Relaxed surfaces of BaCuP (P63/mmc)

Miller indices refer to the conventional cell with roughly a = 4.2 Å, c = 9.0 Å. A slab's termination, or an adsorbate's site, needn't be the most stable one. Unless it was free, the lattice is the bulk crystal's, which may come from another functional.

A (10-12) slab (6 Ba, 6 Cu and 6 P atoms), relaxed in RPBE:
18
Lattice="4.265 0 0 0 11.8794 0 0 0 22.5494" pbc="T T F"
Ba 2.133 9.36 8.017
P 0 7.033 8.103
Cu 2.133 0.732 8.162
Ba 0 3.866 8.529
P 0 0.327 8.758
Cu 2.133 6.269 8.894
Cu 0 10.659 10.663
P 2.133 4.595 10.88
Ba 2.133 1.346 11.275
Ba 0 7.286 11.275
P 2.133 9.977 11.67
Cu 0 3.912 11.886
Cu 2.133 8.303 13.655
P 0 2.365 13.792
Ba 0 10.705 14.021
Cu 2.133 1.96 14.387
P 0 7.538 14.446
Ba 2.133 5.211 14.533

A (10-12) slab with N added as an adsorbate (12 Ba, 12 Cu, 1 N and 12 P atoms), relaxed in RPBE with the first 20 atoms held:
37
Lattice="8.53 0 0 0 11.8794 0 0 0 22.5494" pbc="T T F"
Ba 2.133 9.36 6.767
Ba 6.398 9.36 6.767
Cu 2.133 0.732 6.912
Cu 6.398 0.732 6.912
P 0 7.033 6.853
P 4.265 7.033 6.853
Ba 0 3.866 7.279
Ba 4.265 3.866 7.279
P 0 0.327 7.508
P 4.265 0.327 7.508
Cu 2.133 6.269 7.644
Cu 6.398 6.269 7.644
Cu 0 10.659 9.413
Cu 4.265 10.659 9.413
P 2.133 4.595 9.63
P 6.398 4.595 9.63
Ba 2.133 1.346 10.025
Ba 6.398 1.346 10.025
Ba 0 7.286 10.025
Ba 4.265 7.286 10.025
P 2.129 9.967 10.398
P 6.4 9.967 10.398
Cu 0.001 3.908 10.62
Cu 4.265 3.906 10.614
Cu 2.179 8.449 12.355
Cu 6.352 8.45 12.353
P 0 2.329 12.475
P 4.265 2.336 12.522
Ba 4.265 10.834 12.829
Ba 0 10.85 12.765
Cu 2.125 1.957 13.117
Cu 6.405 1.957 13.118
P 4.265 7.668 13.224
Ba 2.188 5.206 13.291
Ba 6.342 5.206 13.291
P 8.527 7.836 13.294
N 0 6.299 13.854

A (10-12) slab with N added as an adsorbate (12 Ba, 12 Cu, 1 N and 12 P atoms), relaxed in RPBE with the first 20 atoms held:
37
Lattice="8.53 0 0 0 11.8794 0 0 0 22.5494" pbc="T T F"
Ba 2.133 9.36 6.767
Ba 6.398 9.36 6.767
Cu 2.133 0.732 6.912
Cu 6.398 0.732 6.912
P 0 7.033 6.853
P 4.265 7.033 6.853
Ba 0 3.866 7.279
Ba 4.265 3.866 7.279
P 0 0.327 7.508
P 4.265 0.327 7.508
Cu 2.133 6.269 7.644
Cu 6.398 6.269 7.644
Cu 0 10.659 9.413
Cu 4.265 10.659 9.413
P 2.133 4.595 9.63
P 6.398 4.595 9.63
Ba 2.133 1.346 10.025
Ba 6.398 1.346 10.025
Ba 0 7.286 10.025
Ba 4.265 7.286 10.025
P 6.331 10.012 10.327
P 2.141 9.967 10.426
Cu 0.028 3.909 10.631
Cu 4.295 3.912 10.613
Cu 6.108 8.549 12.188
Cu 2.385 8.422 12.332
P 4.288 2.346 12.505
P 0.027 2.387 12.55
N 7.764 7.788 12.644
Ba 8.465 10.561 12.78
Ba 4.207 10.886 12.871
Cu 2.142 1.904 13.13
Cu 6.421 2.045 13.136
Ba 6.694 5.431 13.204
Ba 2.493 5.033 13.275
P 4.337 7.616 13.283
P 0.64 7.554 13.51

A (10-12) slab with N added as an adsorbate (12 Ba, 12 Cu, 1 N and 12 P atoms), relaxed in RPBE with the first 20 atoms held:
37
Lattice="8.53 0 0 0 11.8794 0 0 0 22.5494" pbc="T T F"
Ba 2.133 9.36 6.767
Ba 6.398 9.36 6.767
Cu 2.133 0.732 6.912
Cu 6.398 0.732 6.912
P 0 7.033 6.853
P 4.265 7.033 6.853
Ba 0 3.866 7.279
Ba 4.265 3.866 7.279
P 0 0.327 7.508
P 4.265 0.327 7.508
Cu 2.133 6.269 7.644
Cu 6.398 6.269 7.644
Cu 0 10.659 9.413
Cu 4.265 10.659 9.413
P 2.133 4.595 9.63
P 6.398 4.595 9.63
Ba 2.133 1.346 10.025
Ba 6.398 1.346 10.025
Ba 0 7.286 10.025
Ba 4.265 7.286 10.025
P 2.132 9.976 10.113
P 6.397 9.932 10.217
Cu 0.008 3.895 10.611
Cu 4.257 3.895 10.611
N 2.132 9.636 11.782
P -0.001 2.152 12.524
P 4.266 2.152 12.524
Ba 4.323 10.463 12.77
Ba 8.471 10.463 12.771
Cu 2.132 7.977 12.861
Cu 2.132 1.709 13.127
Cu 6.397 1.678 13.134
Cu 6.397 7.824 13.089
Ba 6.397 4.788 13.22
Ba 2.132 4.872 13.316
P 0.019 7.178 13.379
P 4.245 7.178 13.379
